Relaxed point defects in BiSe2 (C2/m)

Each is one defect in a periodic cell, named by the atoms that it adds and removes. Nearby atoms may have rearranged, and its site needn't be the most stable one. Unless it was free, the lattice is the bulk crystal's, which may come from another functional.

As in place of one Se atom (AsBi16Se31, charge +1), relaxed in r2SCAN+rVV10:
48
Lattice="-8.3748 -6.2446 -0.0411 0.9847 -6.2446 9.5817 -7.3901 4.1631 9.5405" pbc="T T T"
Se -7.395 -4.15 3.272
Bi -9.455 -6.197 3.788
Se -4.84 -6.33 4.373
Se -4.8 -2.133 4.37
Se -10.959 -4.081 5.155
Se -2.588 -2.018 5.244
Bi -6.329 -8.414 5.81
Bi -6.3 -4.243 5.764
Bi -6.341 -0.105 5.866
Se -8.367 -6.254 6.287
Se -0.025 -4.23 6.326
Se -8.399 -2.103 6.263
Se -3.819 -8.268 7.894
Se -12.124 -2.309 7.931
Se -3.626 -4.055 8.065
Se -3.426 -0.073 8.109
Bi -10.244 -0.187 8.249
Bi -1.88 -6.189 8.376
Bi -10.052 -4.265 8.581
Bi -9.861 -8.419 8.785
Se -6.351 -10.33 9.002
Se -6.333 -6.036 9.043
Se -6.321 1.996 9.011
Se -6.331 -1.76 9.075
Se -8.36 1.399 10.037
Se -8.439 -10.742 10.084
Se -8.415 -6.205 10.177
As -8.349 -1.205 10.186
Bi -4.842 -8.239 10.426
Bi -13.11 -1.996 10.499
Bi -4.646 0.062 10.604
Bi -4.656 -4.173 10.671
Se -11.231 0.095 10.914
Se -2.767 -6.232 11.038
Se -11.066 -3.969 11.116
Se -11.095 -8.291 11.209
Se -14.801 -4.146 12.808
Se -6.434 -2.069 12.847
Se -6.375 -6.215 12.902
Bi -8.466 -8.292 13.299
Bi -8.454 -4.149 13.3
Bi -8.461 0.076 13.332
Se -12.255 -6.321 13.898
Se -3.829 -4.279 13.966
Se -10.017 -6.207 14.686
Se -9.994 -2.028 14.712
Bi -5.386 -2.192 15.363
Se -7.434 -4.217 15.843

As in place of one Se atom (AsBi16Se31, atomic moments summing to 0.6 μB), relaxed in r2SCAN+rVV10:
48
Lattice="-8.3748 -6.2446 -0.0411 0.9847 -6.2446 9.5817 -7.3901 4.1631 9.5405" pbc="T T T"
Se -7.361 -4.134 3.257
Bi -9.422 -6.179 3.711
Se -4.801 -6.302 4.339
Se -4.785 -2.136 4.348
Se -10.932 -4.098 5.135
Se -2.547 -2.04 5.159
Bi -6.304 -8.402 5.753
Bi -6.294 -4.23 5.778
Bi -6.28 -0.056 5.782
Se -8.355 -6.265 6.232
Se -0.008 -4.188 6.247
Se -8.358 -2.097 6.23
Se -12.036 -2.154 7.914
Se -3.637 -8.335 7.958
Se -3.556 -4.173 8.015
Se -3.566 -0.076 7.974
Bi -10.026 -0.148 8.543
Bi -9.992 -8.349 8.611
Bi -1.655 -6.324 8.596
Bi -10.022 -4.104 8.594
Se -6.327 -10.326 8.98
Se -6.297 -6.147 9.006
Se -6.412 -2.086 9.034
Se -6.346 2.13 8.963
Se -8.467 1.921 10.031
Se -8.438 -10.529 10.076
Se -8.412 -6.201 10.099
As -8.496 -2.072 10.189
Bi -13.16 -2.035 10.422
Bi -4.745 -8.287 10.45
Bi -4.677 -4.14 10.53
Bi -4.708 0.022 10.453
Se -11.18 0.013 11.042
Se -11.14 -8.256 11.098
Se -2.767 -6.224 11.111
Se -11.206 -4.127 11.071
Se -6.368 -6.221 12.844
Se -14.764 -4.132 12.768
Se -6.37 -2.061 12.831
Bi -8.441 0.049 13.233
Bi -8.449 -8.252 13.294
Bi -8.437 -4.098 13.257
Se -12.199 -6.326 13.884
Se -3.807 -4.216 13.941
Se -9.964 -6.168 14.701
Se -9.952 -2.015 14.688
Bi -5.362 -2.143 15.377
Se -7.397 -4.19 15.797

As in place of one Se atom (AsBi16Se31, charge +3), loosely relaxed in r2SCAN+rVV10:
48
Lattice="-8.3748 -6.2446 -0.0411 0.9847 -6.2446 9.5817 -7.3901 4.1631 9.5405" pbc="T T T"
Se -7.387 -4.175 3.294
Bi -9.442 -6.318 3.717
Se -4.887 -6.388 4.338
Se -4.832 -2.194 4.352
Se -11.135 -4.199 5.061
Se -2.617 -2.053 5.198
Bi -6.395 -0.126 5.741
Bi -6.374 -8.505 5.784
Bi -6.351 -4.303 5.828
Se -0.012 -4.324 6.228
Se -8.437 -6.254 6.273
Se -8.443 -2.177 6.295
Se -12.115 -2.019 7.935
Se -3.672 -0.167 7.905
Bi -10.343 -4.26 7.999
Se -3.605 -8.136 8.062
Se -3.334 -4.202 8.071
Bi -10.126 0.24 8.291
Bi -9.911 -8.445 8.537
Bi -1.474 -6.269 8.802
Se -6.086 -2.154 8.849
Se -6.24 -10.2 9.009
Se -6.161 -5.928 9.035
Se -6.318 2.309 8.993
Se -8.154 -5.129 10.013
Se -8.392 1.755 10.03
Se -8.333 -10.327 10.122
As -8.005 -2.549 10.143
Bi -13.079 -1.973 10.546
Bi -4.572 0.076 10.488
Bi -4.507 -4.064 10.572
Bi -4.631 -8.261 10.673
Se -11.105 -4.062 10.868
Se -11.063 0.074 10.971
Se -10.973 -8.076 11.075
Se -2.679 -6.181 11.263
Se -6.869 -2.235 12.252
Se -6.524 -6.301 12.828
Se -14.847 -4.222 12.809
Bi -8.451 -8.409 13.317
Bi -8.632 0.009 13.312
Bi -8.725 -4.28 13.384
Se -12.398 -6.503 14.05
Se -4.061 -4.084 14.076
Se -10.066 -2.075 14.734
Se -10.141 -6.362 14.768
Se -7.446 -4.221 15.8
Bi -5.229 -2.226 16.033

As in place of one Se atom (AsBi16Se31, charge +2, atomic moments summing to 0.6 μB), loosely relaxed in r2SCAN+rVV10:
48
Lattice="-8.3748 -6.2446 -0.0411 0.9847 -6.2446 9.5817 -7.3901 4.1631 9.5405" pbc="T T T"
Se -7.387 -4.15 3.27
Bi -9.477 -6.168 3.776
Se -4.852 -6.315 4.368
Se -4.813 -2.143 4.361
Se -10.972 -4.073 5.142
Se -2.616 -1.97 5.263
Bi -6.361 -8.368 5.799
Bi -6.31 -4.226 5.778
Bi -6.353 -0.099 5.843
Se -8.394 -6.236 6.282
Se -8.399 -2.095 6.257
Se -0.029 -4.221 6.356
Se -3.825 -8.315 7.914
Se -12.134 -2.303 7.919
Se -3.619 -4.085 8.075
Se -3.41 -0.064 8.121
Bi -10.423 -0.083 8.163
Bi -1.83 -6.158 8.404
Bi -10.005 -4.298 8.564
Bi -9.868 -8.417 8.768
Se -6.365 -10.343 9.026
Se -6.294 -6.051 9.031
Se -6.269 1.97 9.002
Se -6.281 -1.791 9.053
Se -8.273 1.314 10.041
Se -8.452 -10.758 10.103
Se -8.385 -6.231 10.146
As -8.237 -1.205 10.129
Bi -4.846 -8.257 10.488
Bi -13.123 -1.988 10.49
Bi -12.939 -6.143 10.606
Bi -4.635 -4.192 10.698
Se -11.226 0.079 10.905
Se -2.766 -6.262 11.05
Se -11.048 -3.98 11.101
Se -11.081 -8.298 11.204
Se -14.837 -4.164 12.811
Se -6.484 -2.061 12.817
Se -6.385 -6.204 12.883
Bi -8.449 -8.311 13.289
Bi -8.464 -4.138 13.33
Bi -8.53 0.113 13.421
Se -12.272 -6.29 13.907
Se -3.84 -4.269 13.942
Se -10.03 -6.239 14.68
Se -10.02 -2.046 14.746
Bi -5.381 -2.177 15.331
Se -7.436 -4.221 15.867

As in place of one Se atom (AsBi32Se63, charge -1), relaxed in r2SCAN+rVV10:
96
Lattice="7.3901 -8.3262 -9.5405 -7.3901 -8.3262 9.5405 -9.3595 -8.3262 -9.6228" pbc="T T T"
Se -0.977 -14.58 -15.86
Bi -3.005 -16.654 -15.407
Se -4.542 -18.75 -13.983
Se -4.542 -14.573 -13.985
Bi 0.074 -14.576 -13.33
Se -1.962 -16.659 -12.876
Se -1.961 -12.498 -12.88
Se -5.594 -20.77 -11.198
Se -5.561 -16.651 -11.167
Se -5.592 -12.541 -11.182
Se 2.831 -10.429 -11.135
Bi -3.66 -18.761 -10.537
Bi -3.651 -14.542 -10.538
Bi -3.485 -10.286 -10.41
Se -8.288 -22.943 -10.174
Se -8.337 -18.751 -10.159
Se -8.332 -14.583 -10.164
Se -8.292 -10.398 -10.177
Se 0.07 -12.512 -10.117
Se -2.046 -16.66 -9.02
Se -2.034 -12.494 -9.014
As -2.051 -8.326 -8.91
Bi -6.709 -20.831 -8.73
Bi -6.733 -16.673 -8.699
Bi -6.717 -12.515 -8.724
Bi 1.646 -10.413 -8.669
Bi -6.704 -8.35 -8.675
Se -4.791 -18.743 -8.043
Se -4.789 -14.586 -8.047
Se -4.786 -10.455 -8.012
Se 3.602 -8.345 -8.004
Se -8.366 -18.734 -6.306
Se -8.366 -14.59 -6.308
Se 0.02 -12.495 -6.267
Se -8.368 -10.414 -6.32
Se 0.029 -8.336 -6.263
Bi -10.41 -20.805 -5.865
Bi -10.429 -16.656 -5.857
Bi -10.41 -12.504 -5.867
Bi -2.028 -10.396 -5.872
Bi -2.03 -6.266 -5.862
Bi -2.027 -14.566 -5.84
Se -5.782 -20.807 -5.206
Se -5.781 -16.658 -5.207
Se -5.781 -12.509 -5.209
Se 2.598 -10.407 -5.158
Se -5.784 -8.332 -5.214
Se 2.599 -6.262 -5.158
Se -11.945 -18.746 -4.427
Se -3.56 -16.664 -4.415
Se -11.942 -14.578 -4.43
Se -3.559 -12.485 -4.422
Se -3.563 -8.339 -4.425
Se -3.559 -4.187 -4.421
Bi -7.308 -18.739 -3.776
Bi -7.308 -14.581 -3.78
Bi -7.317 -10.424 -3.791
Bi 1.084 -12.484 -3.728
Bi 1.056 -8.342 -3.713
Bi 1.084 -4.195 -3.729
Se -9.369 -16.656 -3.324
Se -0.976 -14.582 -3.306
Se -9.352 -12.492 -3.34
Se -0.989 -10.409 -3.314
Se -0.986 -6.259 -3.311
Se -12.92 -16.658 -1.6
Se -4.561 -14.555 -1.599
Se -4.584 -10.418 -1.585
Se -4.587 -6.241 -1.581
Bi -2.628 -16.651 -0.946
Bi -10.871 -14.691 -0.868
Bi -2.635 -12.476 -0.93
Bi -2.642 -8.325 -0.936
Bi -2.633 -4.174 -0.928
Se -7.344 -16.678 -0.573
Se -7.323 -12.507 -0.582
Se -7.325 -8.345 -0.566
Se -1.043 -14.579 0.538
Se -9.423 -12.489 0.524
Se -1.046 -2.081 0.537
Se -1.081 -10.378 0.569
Se -1.076 -6.277 0.566
Bi -5.743 -14.618 0.867
Bi -5.736 -10.437 0.9
Bi -5.735 -6.267 0.906
Se -12.177 -14.566 1.533
Se -3.795 -12.52 1.545
Se -3.803 -8.348 1.544
Se -3.792 -4.176 1.548
Se -7.37 -12.508 3.269
Se -7.376 -8.338 3.263
Bi -9.417 -10.423 3.698
Se -4.794 -10.432 4.37
Se -4.793 -6.239 4.374
Bi -6.324 -8.342 5.792
Se -8.368 -10.413 6.233

Pb in place of one Bi atom (Bi15PbSe32, charge +1), relaxed in r2SCAN+rVV10:
48
Lattice="-8.3748 -6.2446 -0.0411 0.9847 -6.2446 9.5817 -7.3901 4.1631 9.5405" pbc="T T T"
Se -7.37 -4.094 3.267
Bi -9.424 -6.157 3.707
Se -4.786 -6.284 4.363
Se -4.786 -2.091 4.446
Se -10.947 -4.094 5.108
Se -2.526 -2.032 5.156
Bi -6.31 -8.43 5.699
Bi -6.328 -4.22 5.797
Bi -6.375 0.017 5.843
Se -8.338 -6.283 6.214
Se -8.393 -2.105 6.224
Se 0.034 -4.19 6.29
Se -3.723 -0.019 7.874
Se -3.732 -4.353 7.956
Se -12.015 -2.043 7.969
Se -3.576 -8.373 8.203
Bi -10.205 -4.094 8.398
Bi -1.84 -2.135 8.413
Bi -1.685 -6.368 8.606
Bi -9.974 -0.102 8.63
Se -6.396 -2.065 8.95
Se -6.332 2.294 8.909
Se -6.488 -7.037 9.006
Se -6.422 -9.696 9.098
Se -8.508 -6.565 10.015
Se -8.408 1.997 10.042
Se -8.45 -10.151 10.1
Se -8.493 -2.277 10.055
Bi -4.882 0.151 10.352
Bi -4.764 -4.026 10.484
Pb -13.073 -2.11 10.706
Se -11.329 -8.292 10.932
Bi -4.367 -8.289 10.983
Se -11.116 -4.289 10.998
Se -2.655 -6.024 11.171
Se -10.944 0.022 11.204
Se -14.773 -4.149 12.747
Se -6.388 -6.219 12.843
Se -6.383 -2.081 12.802
Bi -8.431 -8.214 13.275
Bi -8.492 -4.099 13.274
Bi -8.425 0.015 13.289
Se -12.175 -6.342 13.828
Se -3.823 -4.258 13.93
Se -9.977 -6.143 14.723
Se -9.95 -2.034 14.732
Bi -5.288 -2.154 15.309
Se -7.418 -4.157 15.793

Pb in place of one Bi atom (Bi31PbSe64, charge -1), relaxed in r2SCAN+rVV10:
96
Lattice="7.3901 -8.3262 -9.5405 -7.3901 -8.3262 9.5405 -9.3595 -8.3262 -9.6228" pbc="T T T"
Se -0.986 -14.562 -15.861
Bi -3.033 -16.65 -15.416
Se -4.564 -18.735 -13.998
Se -4.564 -14.575 -13.996
Bi 0.069 -14.556 -13.328
Se -1.977 -16.641 -12.889
Se -1.983 -12.476 -12.893
Se -5.569 -20.793 -11.174
Se -5.55 -16.633 -11.166
Se -5.564 -12.472 -11.173
Se 2.811 -10.381 -11.135
Bi -3.608 -18.728 -10.498
Bi -3.609 -14.526 -10.501
Bi -3.684 -10.328 -10.528
Se -8.317 -22.817 -10.226
Se -8.295 -18.726 -10.188
Se -8.293 -14.598 -10.186
Se -8.317 -10.502 -10.227
Se 0.087 -12.521 -10.143
Se -2.031 -16.633 -9.039
Se -2.019 -12.464 -9.048
Se -2.056 -8.3 -9.027
Bi -6.714 -20.858 -8.687
Bi -6.717 -16.665 -8.698
Bi -6.711 -12.47 -8.687
Bi 1.652 -10.43 -8.659
Pb -6.81 -8.341 -8.577
Se -4.775 -18.737 -8.034
Se -4.773 -14.586 -8.035
Se -4.743 -10.483 -8.024
Se 3.596 -8.337 -8.01
Se -8.381 -18.731 -6.328
Se -8.38 -14.571 -6.326
Se 0.01 -12.491 -6.281
Se -8.38 -10.416 -6.315
Se 0.002 -8.329 -6.282
Bi -10.424 -20.82 -5.887
Bi -10.424 -16.649 -5.874
Bi -2.032 -14.572 -5.869
Bi -10.426 -12.483 -5.887
Bi -2.053 -10.419 -5.864
Bi -2.055 -6.24 -5.863
Se -5.796 -20.807 -5.224
Se -5.794 -16.639 -5.227
Se -5.795 -12.471 -5.226
Se 2.575 -10.406 -5.171
Se -5.793 -8.309 -5.213
Se 2.576 -6.228 -5.172
Se -11.943 -18.748 -4.457
Se -11.944 -14.561 -4.456
Se -3.571 -16.657 -4.439
Se -3.574 -12.504 -4.431
Se -3.571 -8.331 -4.426
Se -3.574 -4.16 -4.431
Bi -7.327 -18.726 -3.801
Bi -7.324 -14.56 -3.8
Bi -7.319 -10.401 -3.788
Bi 1.031 -12.493 -3.723
Bi 1.05 -8.324 -3.747
Bi 1.034 -4.15 -3.727
Se -9.358 -16.641 -3.35
Se -9.369 -12.482 -3.357
Se -1.003 -14.569 -3.324
Se -1.004 -10.404 -3.318
Se -1.001 -6.234 -3.32
Se -12.957 -16.633 -1.644
Se -4.575 -14.563 -1.596
Se -4.572 -10.384 -1.594
Se -4.573 -6.236 -1.597
Bi -11.073 -14.593 -0.994
Bi -2.633 -16.633 -0.949
Bi -2.627 -12.477 -0.938
Bi -2.63 -8.304 -0.945
Bi -2.624 -4.134 -0.946
Se -7.338 -16.668 -0.584
Se -7.302 -12.483 -0.605
Se -7.316 -8.339 -0.599
Se -1.05 -14.534 0.518
Se -9.41 -12.479 0.488
Se -1.045 -10.392 0.527
Se -1.042 -6.219 0.526
Se -1.049 -2.085 0.516
Bi -5.738 -14.585 0.879
Bi -5.734 -10.424 0.88
Bi -5.733 -6.262 0.879
Se -12.137 -14.511 1.511
Se -3.8 -12.497 1.534
Se -3.783 -8.336 1.535
Se -3.797 -4.177 1.529
Se -7.382 -12.494 3.26
Se -7.368 -8.329 3.261
Bi -9.425 -10.407 3.673
Se -4.803 -10.399 4.373
Se -4.804 -6.23 4.374
Bi -6.307 -8.321 5.802
Se -8.391 -10.394 6.215

One Bi vacancy (Bi19Se40), relaxed in r2SCAN+rVV10:
59
Lattice="-7.3901 0 9.5405 -15.7649 10.4077 9.4994 -15.7649 -10.4077 9.4994" pbc="T T T"
Bi -6.195 0.177 5.628
Se -8.379 -2.099 6.24
Se -8.37 2.09 6.196
Se -11.989 -6.255 7.904
Se -11.97 -2.078 7.932
Se -12.027 6.179 7.939
Se -11.989 2.055 8.031
Bi -10.041 -4.15 8.601
Bi -10.031 -0.002 8.654
Se -14.758 -8.371 8.935
Se -14.759 -4.182 8.914
Se -14.752 8.25 8.934
Se -14.734 4.109 8.977
Bi -13.168 -6.227 10.334
Bi -13.131 -2.053 10.389
Bi -13.073 2.085 10.592
Se -11.187 -0.045 11.12
Se -14.821 -0.033 12.733
Se -14.833 4.201 12.747
Se -14.842 -4.296 12.852
Bi -16.824 2.171 13.228
Bi -16.843 -2.028 13.292
Bi -16.843 6.469 13.288
Bi -16.773 -6.238 13.379
Se -20.515 -4.185 13.817
Se -20.546 0.05 13.873
Se -20.585 4.163 13.875
Se -20.579 8.285 13.869
Se -20.314 -8.319 14.042
Se -18.375 8.493 14.649
Se -18.337 -4.197 14.714
Se -18.337 0.01 14.7
Se -18.371 4.142 14.69
Bi -21.968 -6.394 15.121
Bi -22.135 -2.16 15.189
Bi -21.929 2.137 15.428
Bi -22.131 6.321 15.365
Se -24.159 -4.133 15.731
Se -24.13 0.102 15.705
Se -24.152 4.064 15.828
Se -27.79 -0.013 17.406
Bi -25.899 -2.147 17.966
Bi -25.792 -6.26 18.123
Bi -25.82 2.06 18.105
Se -22.17 0.021 18.424
Se -24.264 -0.062 19.521
Se -24.219 -8.319 19.628
Se -24.239 -4.147 19.573
Se -24.241 4.115 19.586
Se -24.226 8.273 19.606
Bi -28.919 -0.023 19.895
Bi -28.93 -4.139 19.965
Se -26.964 -2.1 20.511
Se -26.943 -6.263 20.607
Se -26.997 2.05 20.565
Se -27.015 6.238 20.56
Se -30.493 -2.161 22.234
Se -30.507 1.972 22.411
Se -32.435 0.679 23.149
